Relaxed structures: AuBa on amorphous SiO2

The learned potential PET-MAD made the oxide and the electrode by melting and quenching. DFT then relaxed the atoms toward forces of 0.1 eV/Å.

A periodic stack of oxide and electrode (Au15Ba15O68Si34), relaxed in r2SCAN:
132
Lattice="10.5 0 0 0 10.5 0 0 0 25.014" pbc="T T T"
O 4.073 2.444 0.149
Si 2.188 7.739 0.128
O 1.756 6.171 0.216
O 6.383 8.268 0.165
O 8.806 9.457 0.262
O 8.384 3.654 0.402
Si 4.949 9.01 0.431
Si 2.802 2.993 0.946
Si 7.766 8.469 0.987
O 6.527 1.874 1.052
O 8.551 7.056 1.304
O 1.814 8.554 1.479
Si 7.886 2.599 1.561
O 2.123 1.783 1.768
O 9.016 1.464 1.906
O 3.274 4.126 2.009
O 4.733 9.125 2.044
O 7.318 8.994 2.46
Si 8.789 6.609 2.821
O 0.059 9.812 2.819
O 7.529 3.342 2.992
Si 1.574 9.151 2.979
Si 9.753 0.693 3.149
O 9.707 5.263 3.204
Si 5.867 9.309 3.168
Si 1.94 1.536 3.356
O 2.409 10.472 3.545
Si 3.572 4.005 3.593
O 6.058 0.347 3.666
O 7.39 6.453 3.652
O 0.381 1.687 3.77
O 5.076 3.494 3.825
O 9.749 7.522 3.835
O 2.038 7.937 3.988
O 2.688 2.737 4.171
O 3.347 5.467 4.244
O 8.669 0.426 4.311
Si 6.588 3.411 4.32
O 5.513 8.464 4.486
Si 10.164 6.095 4.575
Si 7.162 0.591 4.829
Si 2.506 6.687 4.977
Si 7.449 6.111 5.249
O 6.901 2.131 5.305
O 1.065 5.896 5.266
O 6.747 4.661 5.363
O 9.02 5.904 5.738
Si 5.816 8.679 6.142
O 6.929 10.042 6.053
O 6.841 7.221 6.263
O 3.147 7.1 6.357
Ba 2.857 9.249 7.986
Ba 4.945 5.732 8.087
Ba 0.613 3.159 8.253
Ba 7.136 1.256 8.389
Ba 9.093 7.449 8.375
Au 10.249 0.019 9.258
Au 8.121 4.377 9.413
Au 3.04 4.127 10.403
Au 4.973 0.044 10.565
Au 0.955 8.385 10.628
Au 6.969 6.575 10.739
Au 9.306 2.203 10.794
Ba 1.979 1.121 11.96
Ba 6.123 3.372 12.064
Ba 10.402 5.399 12.088
Ba 4.046 7.519 12.137
Ba 8.241 9.502 12.136
Au 3.021 4.379 13.21
Au 5.266 0.096 13.378
Au 0.888 8.473 13.43
Au 7.193 6.491 13.561
Au 10.346 0.262 14.692
Au 4.209 2.313 14.689
Au 8.381 4.346 14.956
Au 1.941 6.306 14.953
Ba 7.336 1.353 15.923
Ba 1.117 3.18 15.904
Ba 5.091 5.321 16
Ba 9.498 7.414 15.979
Ba 3.027 9.636 15.954
O 2.837 0.509 17.972
O 7.688 0.782 18.898
Si 4.565 8.859 18.875
O 4.714 4.909 19.033
O 2.93 2.868 19.102
O 9.816 9.536 19.06
Si 2.68 1.242 19.344
O 5.559 2.501 19.295
O 5.51 7.465 19.349
O 5.469 10.299 19.276
Si 6.267 1.119 19.732
Si 4.305 3.465 19.722
Si 8.461 10.149 19.797
O 1.172 0.957 19.919
Si 5.148 6.11 20.099
O 3.605 8.92 20.295
Si 0.224 10.239 20.293
O 7.465 9.053 20.444
O 3.643 0.968 20.679
O 9.364 0.381 20.961
O 6.374 5.444 21.012
O 3.853 6.237 21.103
O 6.9 1.42 21.233
O 4.045 3.69 21.317
O 0.832 9.109 21.275
Si 3.889 10.028 21.431
Si 6.766 8.9 21.928
O 5.411 9.826 22.049
Si 3.727 5.034 22.195
O 6.244 7.474 22.42
Si 6.368 5.883 22.607
Si 7.362 1.957 22.698
O 8.296 3.291 22.71
O 2.792 10.037 22.663
Si 1.294 9.423 22.808
O 2.27 5.042 22.895
O 8.07 9.138 22.859
O 4.979 5.267 23.235
O 5.972 2.164 23.503
O 0.06 10.283 23.457
O 7.628 5.539 23.574
O 8.233 1.007 23.682
O 1.389 8.163 23.799
Si 8.977 10.094 23.782
Si 8.668 4.322 23.931
O 10.214 4.87 23.884
Si 1.318 4.956 24.221
O 5.046 0.021 24.871
Si 5.416 1.605 24.911
O 3.766 8.074 24.872
O 1.693 3.577 24.964

A periodic stack of oxide and electrode (Au15Ba15O68Si34), relaxed in r2SCAN:
132
Lattice="10.5 0 0 0 10.5 0 0 0 25.7937" pbc="T T T"
O 3.62 0.533 0.101
O 1.322 6.255 0.129
O 2.671 3.982 0.611
O 5.261 9.07 0.887
Si 6.661 8.286 1.019
O 10.026 8.037 1.173
Si 4.227 10.223 1.341
Si 0.472 6.746 1.429
O 7.812 9.339 1.413
O 10.077 5.451 1.846
O 1.626 1.825 1.907
O 10.001 0.103 2.013
Si 2.451 3.243 2.049
O 2.972 9.414 1.992
Si 9.269 9.161 2.084
O 6.505 7.135 2.195
O 4.985 0.794 2.281
O 1.447 7.282 2.63
Si 0.23 1.399 2.653
O 9.856 2.796 2.677
O 3.833 3.021 2.837
O 1.542 4.201 2.985
Si 10.423 4.311 2.958
O 3.977 7.119 2.957
Si 2.733 8.173 2.998
Si 5.476 7.492 3.39
Si 4.68 1.807 3.509
O 9.052 8.602 3.604
O 5.657 9.119 3.697
O 0.557 0.91 4.165
O 5.995 2.429 4.213
O 9.948 4.916 4.344
O 2.667 8.867 4.468
O 3.749 0.948 4.553
O 7.411 4.683 5.019
O 5.704 7.171 5.017
Si 8.892 8.492 5.221
Si 5.893 8.836 5.3
Si 3.254 10.123 5.337
Si 6.628 3.283 5.491
Si 8.871 5.245 5.488
Si 0.391 0.4 5.683
O 8.948 6.908 5.689
O 7.426 9.085 5.738
O 10.033 9.498 5.818
O 4.638 9.532 6.091
O 1.942 0.066 6.234
O 7.802 2.357 6.173
O 5.483 3.637 6.531
O 10.291 1.589 6.599
O 9.372 4.391 6.794
Si 9.049 2.688 7.278
Ba 4.904 5.856 7.577
Ba 5.577 2.18 8.763
Ba 1.1 0.933 9.033
Ba 0.05 5.836 8.977
Au 2.913 3.965 9.493
Au 7.175 5.222 9.772
Au 3.861 9.888 10.009
Au 10.125 8.759 10.17
Ba 7.055 9.478 11.031
Ba 8.975 3.341 11.787
Au 1.632 4.581 11.819
Au 8.645 6.679 11.783
Ba 4.951 5.372 12.039
Au 10.224 0.291 12.1
Au 6.053 2.107 12.155
Ba 2.889 1.469 12.393
Au 4.204 8.743 12.604
Ba 1.127 7.7 12.992
Au 8.671 9.029 13.8
Au 0.477 4.295 14.272
Au 6.679 3.132 14.663
Au 4.762 7.243 14.938
Ba 5.711 0.004 14.982
Ba 8.109 6 15.019
Ba 9.651 1.399 15.226
Ba 3.3 4.483 15.88
Au 8.164 9.236 16.574
Au 5.745 2.708 17.169
Ba 5.952 7.502 18.193
O 0.174 3.07 18.623
Ba 7.852 0.897 19.047
O 2.65 1.956 19.111
Si 4.316 2.311 19.068
Si 1.126 2.007 19.531
O 0.383 0.511 19.57
O 4.863 0.872 19.683
O 6.18 5.301 19.727
O 0.066 8.163 19.782
O 6.385 9.31 19.818
Si 10.355 3.98 20.002
O 8.72 3.913 20.19
O 0.296 5.53 20.312
O 4.535 3.286 20.444
O 8.405 6.482 20.478
Si 0.251 9.648 20.482
Si 7.612 5.06 20.566
Si 9.991 6.908 20.678
Si 5.387 10.205 20.654
O 0.795 2.941 20.872
Si 5.283 4.579 20.984
O 4.166 9.364 21.309
O 9.319 9.8 21.305
O 1.532 9.61 21.457
O 6.282 0.482 21.815
O 6.726 4.46 21.831
O 4.234 5.506 21.777
O 10.034 7.503 22.226
Si 2.866 9.118 22.227
O 2.775 7.541 22.588
Si 9.076 8.793 22.605
O 7.611 8.138 22.84
O 10.146 1.868 23.009
Si 3.821 6.396 23.069
Si 6.193 0.617 23.422
O 5.183 7.13 23.573
O 3.017 9.962 23.585
O 4.836 1.446 23.791
O 9.429 9.801 23.846
Si 6.414 8.104 23.945
Si 9.23 0.928 24.035
O 7.622 1.216 23.966
O 2.169 1.842 24.144
O 5.945 9.648 24.07
Si 0.645 2.377 24.25
O 3.106 5.454 24.191
Si 3.415 0.832 24.339
O 0.831 3.974 24.542
O 10.127 1.542 25.303
Si 1.985 4.92 25.251
O 6.98 7.608 25.383

A periodic stack of oxide and electrode (Au15Ba15O68Si34), relaxed in r2SCAN:
132
Lattice="10.5 0 0 0 10.5 0 0 0 25.5566" pbc="T T T"
Si 2.699 4.947 0.004
O 0.342 1.738 0.377
Si 0.057 6.374 0.391
O 1.191 5.221 0.555
O 3.497 4.006 1.08
Si 3.581 2.368 1.176
O 5.881 7.727 1.152
O 1.28 9.982 1.351
Si 0.965 1.04 1.724
O 9.721 6.754 1.704
O 4.954 1.766 1.758
O 2.34 1.819 2.068
O 6.567 10.092 2.225
Si 6.308 8.49 2.521
Si 5.848 0.941 2.828
O 10.429 1.07 2.959
O 7.713 7.818 3.091
Si 9.043 6.84 3.162
O 6.91 2.014 3.42
O 8.73 5.29 3.531
O 5.019 8.396 3.521
O 4.972 0.396 4.062
O 10.092 7.363 4.3
O 10.285 3.224 4.425
Si 10.217 1.599 4.483
Si 4.511 9.464 4.679
Si 9.237 4.411 4.787
Si 7.302 2.224 4.99
O 2.942 9.722 5.041
O 8.686 1.23 5.058
O 0.859 0.931 5.402
O 7.907 3.689 5.37
O 1.846 6.108 5.384
O 3.887 4.183 5.735
Si 0.351 6.702 5.685
O 5.964 2.14 5.889
O 9.864 5.361 5.932
Si 2.319 0.399 6.04
O 3.359 1.671 6.041
O 5.314 9.016 6.023
Ba 8.483 9.084 6.259
Si 3.031 5.459 6.379
Si 4.487 2.826 6.532
Si 5.707 7.264 6.495
O 4.105 6.687 6.667
O 0.132 7.785 6.815
O 2.08 10.465 7.548
O 2.342 5.022 7.752
Ba 7.714 4.565 8.131
Ba 5.257 10.449 8.414
Ba 1.473 2.62 8.507
Au 8.671 1.15 8.688
Au 6.735 7.629 8.682
Au 4.826 3.117 8.874
Ba 0.469 9.128 9.236
Ba 3.813 6.268 9.539
Au 9.543 3.171 10.548
Au 3.51 1.413 10.703
Au 5.93 4.315 11.04
Au 6.438 8.665 11.131
Au 0.888 0.953 11.619
Ba 7.213 1.414 11.843
Au 1.389 7.103 11.812
Ba 8.751 5.96 12.229
Au 5.543 6.448 12.735
Ba 2.948 3.831 12.809
Ba 3.542 9.367 12.769
Au 10.046 2.753 13.311
Au 6.732 8.992 13.898
Au 2.003 6.63 14.554
Ba 10.125 10.099 14.775
Au 2.588 1.383 15.161
Ba 5.102 6.58 15.8
Au 2.982 9.144 15.848
Ba 0.562 3.887 16.107
Ba 5.897 0.625 16.314
O 8.735 0.429 16.907
Si 9.304 0.677 18.356
O 10.002 2.244 18.412
O 10.464 10.089 18.832
O 0.269 7.366 19.016
O 0.635 4.549 19.204
O 8.2 0.71 19.563
Si 6.602 1.189 19.601
Si 10.328 3.163 19.685
O 5.748 10.22 19.655
Si 0.126 8.817 19.81
Si 0.73 6.067 19.886
Ba 6.176 4.314 20.121
O 2.228 6.382 20.466
O 9.031 3.762 20.552
O 4.113 8.292 20.674
O 9.292 8.757 20.725
O 0.614 2.239 20.769
O 1.471 8.871 20.766
Si 5.358 9.302 20.931
O 10.164 6.046 21.126
O 6.443 1.775 21.238
Si 2.644 7.808 21.182
O 6.684 8.426 21.351
Si 9.527 4.734 21.801
Si 8.203 8.715 21.887
O 4.912 10.341 22.121
Si 0.632 2.461 22.379
Si 5.582 1.272 22.523
O 0.249 4.029 22.587
O 8.223 5.059 22.705
O 8.173 10.104 22.716
O 2.736 7.542 22.788
O 2.056 1.988 22.922
O 4.551 2.486 22.862
O 8.624 7.588 22.968
O 10.032 1.706 23.275
Si 3.24 2.612 23.807
Si 8.344 6.266 23.825
O 6.391 1.04 23.907
O 2.814 4.134 24.149
O 5.02 7.914 24.092
Si 3.438 7.691 24.244
Si 7.558 10.459 24.177
O 0.52 10.104 24.412
Si 10.157 0.945 24.691
O 7.024 6.435 24.721
O 9.573 5.869 24.772
O 7.125 9.111 24.924
O 2.872 9.01 24.993
O 8.653 0.623 25.147
Si 6.238 7.795 25.138
O 3.437 1.815 25.2
O 3.314 6.396 25.217
O 0.723 7.751 25.479
Si 1.35 9.22 25.479

A periodic stack of oxide and electrode (Au15Ba15O68Si34), relaxed in r2SCAN:
132
Lattice="10.5 0 0 0 10.5 0 0 0 24.5307" pbc="T T T"
Si 1.703 2.312 0.169
O 3.62 8.723 0.334
Si 7.7 4.117 0.534
O 6.368 5.042 0.54
O 0.403 3.001 0.843
Si 4.872 5.452 0.978
O 2.97 2.376 1.149
O 9.021 4.891 1.059
O 8.263 8.639 1.247
O 7.498 2.876 1.552
Si 10.384 4.28 1.681
O 1.03 5.424 1.654
O 4.797 6.865 1.777
Si 3.768 8.127 1.849
O 4.35 4.392 2.097
O 5.266 1.897 2.339
Si 3.955 2.831 2.325
O 2.359 7.545 2.429
Si 9.129 8.655 2.613
O 10.044 9.995 2.576
Si 1.071 6.623 2.746
O 10.166 7.404 2.708
Si 6.722 2.375 2.885
O 4.32 9.249 2.859
O 10.15 3.916 3.251
O 1.149 1.353 3.47
O 7.558 1.196 3.61
O 3.283 2.83 3.8
Si 0.264 0.062 3.894
O 8.136 8.758 3.859
O 6.451 3.555 4.004
O 1.249 5.803 4.174
Si 4.713 9.21 4.456
Si 2.089 2.058 4.599
Si 0.309 4.491 4.623
O 5.764 7.955 4.599
O 1.116 9.415 4.624
O 7.955 6.399 4.888
O 5.205 0.122 5.004
O 9.701 0.518 5.037
Ba 4.148 5.763 5.044
Si 7.377 7.904 5.042
Si 8.231 1.129 5.114
O 1.282 3.328 5.281
O 3.426 8.756 5.314
O 2.531 0.902 5.616
O 8.289 2.67 5.615
Si 6.815 3.359 5.62
O 9.753 4.838 5.759
Si 2.153 9.711 5.946
O 5.676 2.381 6.242
O 7.361 0.415 6.252
O 6.902 4.754 6.387
Si 8.381 5.717 6.397
Si 5.753 0.723 6.462
O 7.587 8.37 6.517
Au 2.394 6.404 7.583
Ba 9.791 8.631 7.562
O 5.093 0.199 7.788
Ba 0.266 3.797 8.15
Ba 3.135 9.626 9.137
Au 10.191 0.808 9.22
Ba 4.176 4.92 9.809
Au 8.259 2.957 9.929
Au 0.978 6.739 9.943
Ba 6.978 0.149 10.673
Au 10.075 8.943 10.875
Ba 8.374 5.972 11.192
Au 5.225 7.885 11.173
Au 1.277 4.285 11.369
Au 6.158 3.248 11.811
Ba 0.01 1.426 12.318
Au 5.197 5.71 12.909
Ba 1.779 7.261 13.051
Ba 3.328 3.163 13.837
Au 10.392 4.605 13.844
Au 8.186 0.216 14.1
Au 2.394 10.407 14.13
Au 8.603 6.894 14.204
Ba 5.605 8.771 14.376
Ba 7.312 3.582 14.83
Au 10.261 9.042 15.03
Au 2.49 8.257 16.049
Ba 9.984 6.008 16.926
Ba 1.359 0.573 17.093
Si 3.759 3.436 17.099
O 7.461 4.811 17.091
O 2.38 2.914 18.204
O 5.081 3.948 18.234
Si 6.68 4.265 18.356
Ba 3.627 6.351 18.457
O 10.178 3.273 18.696
O 7.508 2.927 18.891
O 1.343 5.307 18.868
Si 1.258 3.736 19.068
Si 8.942 2.603 19.541
O 6.707 5.468 19.543
O 9.324 1.006 19.596
O 8.867 7.078 19.651
O 0.32 9.281 19.669
Si 9.908 8.084 20.406
Si 7.606 6.386 20.501
O 1.38 3.153 20.611
Si 10.002 10.449 20.594
O 8.812 3.029 21.093
O 6.742 7.607 21.155
O 9.027 9.26 21.181
O 0.271 7.204 21.45
O 8.225 5.532 21.72
O 0.274 0.617 21.863
O 2.52 5.039 21.924
Si 1.421 3.843 22.053
Si 8.877 4.144 22.244
O 5.012 9.376 22.414
O 10.454 4.365 22.536
O 3.336 7.394 22.515
Si 6.365 8.407 22.509
Si 0.456 7.541 23.035
O 1.168 8.996 23.13
Si 2.798 6.017 23.163
O 2.023 2.976 23.268
O 7.47 9.233 23.288
Si 4.271 8.328 23.438
Si 0.503 10.449 23.353
O 8.042 3.655 23.544
O 5.652 7.427 23.63
O 1.364 6.447 23.785
O 9.518 7.628 23.755
O 9.606 10.267 24.131
O 1.455 0.77 24.333
O 3.801 5.428 24.282
Si 8.7 8.94 24.262

A periodic stack of oxide and electrode (Au15Ba15O68Si34), relaxed in r2SCAN:
132
Lattice="10.5 0 0 0 10.5 0 0 0 25.7943" pbc="T T T"
Si 0.593 0.062 0.069
O 5.54 3.948 0.299
Si 0.621 5.721 0.537
O 1.201 1.455 0.723
O 7.478 9.591 0.661
Si 0.261 2.796 0.848
O 4.48 7.93 1.07
O 0.862 4.253 1.208
O 0.819 9.362 1.154
Si 5.431 4.8 1.653
O 6.655 5.939 1.709
O 0.191 6.819 1.669
O 3.957 5.466 1.806
O 9.649 2.546 2.019
Si 0.922 8.158 2.236
Si 7.454 9.838 2.25
Si 3.896 7.042 2.288
O 6.297 0.459 2.572
O 2.401 7.599 2.639
O 8.947 10.37 2.704
O 5.995 4.123 3.065
O 7.151 8.515 3.14
O 8.646 4.684 3.219
Si 7.16 5.336 3.151
Si 9.383 3.275 3.43
O 0.27 8.742 3.628
O 4.734 6.958 3.665
Si 5.428 0.264 3.938
Si 10.025 10.174 3.893
O 0.672 0.869 4.042
O 4.946 9.259 4.075
O 0.334 3.488 4.198
Si 6.014 7.922 4.229
O 4.17 1.239 4.271
O 8.518 2.33 4.446
O 7.001 6.354 4.366
Si 0.897 2.172 5.019
O 6.523 0.538 5.128
O 9.211 10.338 5.321
O 2.387 2.633 5.481
Ba 2.085 5.735 5.553
Si 8.845 1.388 5.742
Si 3.601 1.494 5.799
O 6.309 8.101 5.846
O 10.319 1.981 6.279
O 2.906 0.377 6.645
O 4.995 2.027 6.629
Si 6.239 0.939 6.667
Ba 6.54 5.251 6.718
O 7.765 1.581 6.956
Si 6.039 8.392 7.485
O 5.903 10.167 7.594
Au 3.949 7.075 7.736
Ba 9.534 8.187 8.499
Au 1.569 5.943 8.782
Ba 10.102 3.197 8.931
Ba 3.324 9.987 8.969
Au 8.028 5.594 9.58
Ba 4.466 5.651 10.506
Au 7.34 3.148 10.666
Au 7.264 7.794 11.073
Au 0.788 9.474 11.13
Au 4.953 9.225 11.877
Ba 10.354 6.413 12.042
Ba 7.894 0.351 12.174
Au 2.658 7.87 12.799
Au 2.907 4.934 13.145
Au 6.343 3.345 13.22
Ba 3.774 1.397 13.533
Ba 5.745 6.892 14.118
Au 4.605 4.135 15.365
Au 8.879 6.755 15.359
Au 5.354 9.656 15.761
Ba 1.591 5.89 15.858
Ba 8.106 3.69 16.221
Au 5.026 1.711 16.727
O 0.107 4.053 16.995
Au 4.54 7.302 17.202
Ba 2.755 9.98 17.565
Si 0.293 4.083 18.57
Ba 4.521 4.367 18.602
Ba 7.573 8.311 18.766
O 1.019 5.598 18.891
O 1.385 2.911 19.082
O 9.404 3.83 19.369
Si 7.794 4.335 19.592
O 2.055 0.4 20.105
O 1.883 8.026 20.135
O 8.123 5.827 20.233
Si 1.39 6.415 20.283
Si 1.281 1.916 20.396
Si 9.537 10.484 20.372
O 10.281 1.511 20.697
O 7.018 3.591 20.922
O 2.615 5.435 20.86
O 8.469 8.133 21.041
Si 1.639 9.482 20.971
O 8.09 0.218 21.187
O 0.086 6.39 21.201
Si 8.957 6.68 21.367
O 0.123 9.634 21.407
O 2.008 2.834 21.561
O 4.455 3.648 21.586
Si 2.912 4.156 21.873
Si 5.98 3.152 22.073
O 2.625 9.549 22.253
O 6.178 1.553 22.358
Si 7.584 0.728 22.605
O 8.667 6.073 22.853
O 8.728 1.731 23.218
O 2.627 4.783 23.35
O 6.137 3.861 23.51
O 1.936 7.453 23.556
Si 2.334 9.038 23.76
O 7.427 10.105 23.782
Si 2.68 6.155 24.224
Si 8.71 6.251 24.444
O 4.221 6.534 24.523
O 1.261 10.01 24.493
O 3.659 9.102 24.677
Si 8.949 1.877 24.797
O 8.602 7.836 24.817
O 6.105 8.167 24.775
Si 6.746 3.882 24.997
Si 7.466 8.986 24.954
O 7.623 5.233 25.083
O 10.105 5.764 25.104
O 10.089 2.962 25.177
Si 4.625 7.934 25.249
O 7.559 2.51 25.374
O 9.551 0.488 25.473
O 2.06 6.061 25.707

A periodic stack of oxide and electrode (Au15Ba15O68Si34), relaxed in r2SCAN:
132
Lattice="10.5 0 0 0 10.5 0 0 0 24.2448" pbc="T T T"
Si 6.877 4.938 0.23
O 9.242 2.705 0.262
Si 4.073 5.954 0.3
O 5.731 9.663 0.42
O 3.199 4.582 0.454
O 8.276 10.01 0.522
Si 4.418 0.101 0.73
Si 0.534 7.165 0.716
O 5.56 5.643 0.772
O 9.426 7.233 0.793
O 0.885 5.594 0.875
O 1.185 2.913 1.121
O 3.24 9.624 1.241
Si 1.854 4.392 1.339
O 7.997 4.999 1.403
O 3.519 7.005 1.371
Si 10.184 2.422 1.539
O 4.556 1.236 1.883
Si 8.589 6.417 1.914
O 1.233 8.064 1.886
Si 8.57 0.091 2.011
O 10.05 0.838 1.977
Si 2.838 8.287 2.031
O 7.307 7.308 2.321
O 7.581 1.323 2.358
O 9.687 3.392 2.735
O 2.107 4.505 2.939
O 5.92 3.176 3.151
O 9.627 6.312 3.157
O 8.342 9.496 3.213
Si 4.737 1.996 3.31
Si 7.353 8.228 3.647
O 3.24 8.385 3.595
Si 7.041 2.062 3.693
O 3.285 2.374 3.933
O 5.852 8.609 4.052
O 5.788 1.151 4.313
Si 9.639 3.411 4.346
Si 2.222 3.6 4.277
O 8.324 2.413 4.668
O 0.712 3.017 4.729
Si 4.437 8.169 4.746
Si 9.358 6.394 4.775
O 8.001 7.339 4.853
O 9.184 4.773 5.092
O 4.435 6.602 5.242
O 2.824 4.459 5.47
O 10.442 7.011 5.735
Ba 1.436 9.079 5.681
O 4.034 9.111 5.96
Si 3.222 5.901 6.27
Ba 5.195 8.185 8.123
Au 10.435 10.198 8.337
Ba 8.05 1.905 8.381
Ba 2.295 2.078 8.41
Ba 0.206 6.579 8.373
Au 3.443 5.307 8.59
Au 2.328 9.159 9.445
Au 8.098 9.027 9.564
Au 10.439 3.57 9.89
Au 3.766 7.042 10.792
Au 7.101 0.582 11.267
Ba 4.819 3.711 11.269
Ba 10.367 10.021 11.566
Au 1.87 2.351 11.708
Ba 6.854 7.286 12.37
Ba 3.803 10.111 12.384
Ba 1.397 5.811 12.497
Ba 8.92 3.047 12.716
Au 6.053 1.499 13.709
Au 6.315 4.293 14.086
Au 0.894 1.303 14.215
Au 9.563 7.405 14.285
Au 1.353 9.02 14.259
Au 3.927 5.515 14.446
Au 0.317 3.869 15.368
Ba 3.527 2.533 15.676
Ba 8.34 10.211 15.657
Ba 1.679 6.632 16.44
Ba 7.968 5.536 16.474
O 7.437 0.703 17.632
O 9.698 1.709 18.463
Si 7.413 8.379 18.562
O 2.096 1.806 18.7
O 6.929 6.739 18.785
Si 8.1 1.406 18.855
O 4.724 2.389 18.985
O 7.364 2.864 19.143
Si 0.538 1.889 19.311
O 1.729 5.665 19.27
O 6.301 9.221 19.623
Si 3.348 2.035 19.77
Si 5.932 3.154 19.816
O 5.647 4.744 19.781
O 8.554 8.569 19.889
O 0.421 3.382 20.001
Si 6.607 5.994 20.177
O 8.009 0.632 20.317
O 0.587 0.682 20.37
Si 1.65 4.358 20.353
O 2.94 3.412 20.541
Si 1.944 6.673 20.597
O 3.455 7.171 20.562
Si 7.527 9.6 20.651
O 3.626 0.845 20.818
O 7.987 5.379 20.793
O 0.985 7.924 20.869
O 5.908 6.97 21.268
O 5.794 2.668 21.366
O 1.633 5.406 21.61
Si 4.476 7.5 21.78
Si 0.534 0.425 21.947
O 8.249 2.661 22.087
O 4.299 9.085 22.094
Si 3.507 0 22.202
Si 8.702 5.678 22.214
O 9.378 7.112 22.151
Si 0.074 8.148 22.212
O 7.26 9.382 22.277
O 10.036 9.684 22.263
O 1.931 10.313 22.454
O 0.226 1.876 22.601
O 9.798 4.537 22.647
Si 6.751 2.497 22.652
Si 9.566 2.956 22.945
O 4.048 6.613 23.07
O 7.509 5.804 23.279
O 6.656 1.092 23.363
O 4.005 0.767 23.544
O 0.972 7.777 23.523
Si 7.016 10.084 23.728
O 6.441 3.525 23.854

A periodic stack of oxide and electrode (Au15Ba15O68Si34), relaxed in r2SCAN:
132
Lattice="10.5 0 0 0 10.5 0 0 0 25.9905" pbc="T T T"
O 6.716 7.59 0.123
O 2.017 7.351 0.269
O 5.261 5.347 0.544
Si 3.161 8.405 0.721
Si 4.944 3.784 0.8
O 9.05 3.86 0.898
O 6.395 3.073 0.985
Si 10.473 4.626 1.096
Si 5.758 6.764 1.135
O 7.699 9.715 1.328
O 1.231 3.659 1.426
O 4.434 7.652 1.377
Si 7.835 3.169 1.732
O 2.64 9.412 1.864
O 3.895 3.577 2.033
O 8.327 1.683 2.074
O 2.261 1.442 2.28
O 10.272 5.653 2.337
Si 2.386 3.048 2.38
O 6.615 6.467 2.494
Si 8.095 0.167 2.554
Si 2.507 0.023 3.017
O 7.578 4.033 3.088
O 9.454 10.1 3.171
O 6.953 0.167 3.705
Si 7.189 5.492 3.653
Si 10.146 6.245 3.821
O 0.031 7.797 3.819
O 2.103 3.489 3.905
O 3.811 0.215 3.975
O 1.351 10.072 4.047
Si 10.417 9.36 4.221
O 8.567 6.108 4.323
O 4.527 7.534 4.539
O 6.024 5.308 4.791
O 0.666 5.492 4.84
Si 1.911 4.487 5.146
Si 6.82 0.149 5.311
Si 4.707 6.096 5.345
O 3.338 5.256 5.41
Si 3.957 0.469 5.571
O 6.48 9.082 5.739
O 9.855 9.425 5.736
O 5.498 1.023 5.773
Si 5.013 8.371 5.879
O 8.086 0.761 6.088
O 2.847 1.401 6.208
O 3.938 9.498 6.329
O 0.202 1.286 6.437
O 1.541 3.639 6.475
O 5.147 6.952 6.743
Si 9.52 0.164 6.885
Si 1.532 2.051 6.984
Ba 8.378 7.087 7.329
Ba 6.863 2.274 8.248
O 1.726 2.01 8.556
Au 8.802 9.836 9.024
Ba 1.587 9.777 9.125
Ba 1.937 4.683 9.185
Au 5.283 4.392 9.886
Au 8.131 4.943 9.944
Ba 5.524 7.573 10.617
Au 6.792 0.099 10.76
Au 2.33 7.532 11.45
Ba 9.424 1.889 11.595
Ba 4.066 1.964 11.621
Ba 9.503 7.412 11.653
Au 3.626 5.178 12.058
Au 1.032 9.852 12.392
Au 6.725 1.259 13.479
Au 6.839 7.899 13.578
Ba 6.321 4.52 13.93
Au 1.467 1.564 14.007
Ba 3.972 9.42 14.072
Au 1.113 7.86 14.538
Ba 1.654 4.657 14.56
Au 9.045 6.797 14.931
Au 4.193 2.091 14.951
Ba 9.273 10.172 15.181
Au 3.453 6.998 16.009
Au 4.255 4.396 16.542
Ba 6.532 7.021 17.113
Ba 1.702 8.441 18.33
Si 9.108 8.944 18.33
O 7.807 5.386 18.393
Ba 4.714 1.692 18.468
O 9.713 7.297 18.466
O 2.544 0.366 19.18
Si 9.035 5.981 19.166
O 0.828 2.461 19.328
O 10.341 4.974 19.377
O 9.864 9.362 19.858
Si 1.713 1.32 20.127
Si 10.494 3.585 20.155
O 9.03 2.993 20.443
O 8.583 6.427 20.7
O 6.517 2.578 20.947
O 2.805 2.291 20.96
O 0.706 0.607 21.225
Si 9.858 10.173 21.222
O 8.493 0.577 21.331
Si 8.077 2.111 21.364
O 0.748 3.774 21.607
O 6.249 7.493 21.579
O 3.446 7.497 21.73
O 3.109 4.867 21.843
Si 7.523 6.494 21.879
Si 2.29 3.463 21.976
O 6.818 5.063 22.192
Si 6.509 3.504 22.36
Si 4.926 7.745 22.462
O 9.823 9.222 22.537
Si 3.18 6.199 22.749
O 7.875 2.737 22.88
O 5.174 3.237 23.184
O 8.308 7.086 23.178
O 5.02 9.186 23.158
O 2.569 2.94 23.488
O 4.617 6.496 23.517
Si 9.241 8.296 23.724
O 1.97 6.23 23.805
O 4.174 0.948 24.099
Si 4.024 2.542 24.08
Si 4.678 9.99 24.518
O 0.002 7.74 24.561
O 8.365 9.166 24.779
Si 1.092 6.697 25.092
O 3.542 9.223 25.368
O 6.006 10.088 25.423
O 4.16 3.133 25.558
O 0.331 5.426 25.737
Si 7.217 9.129 25.901
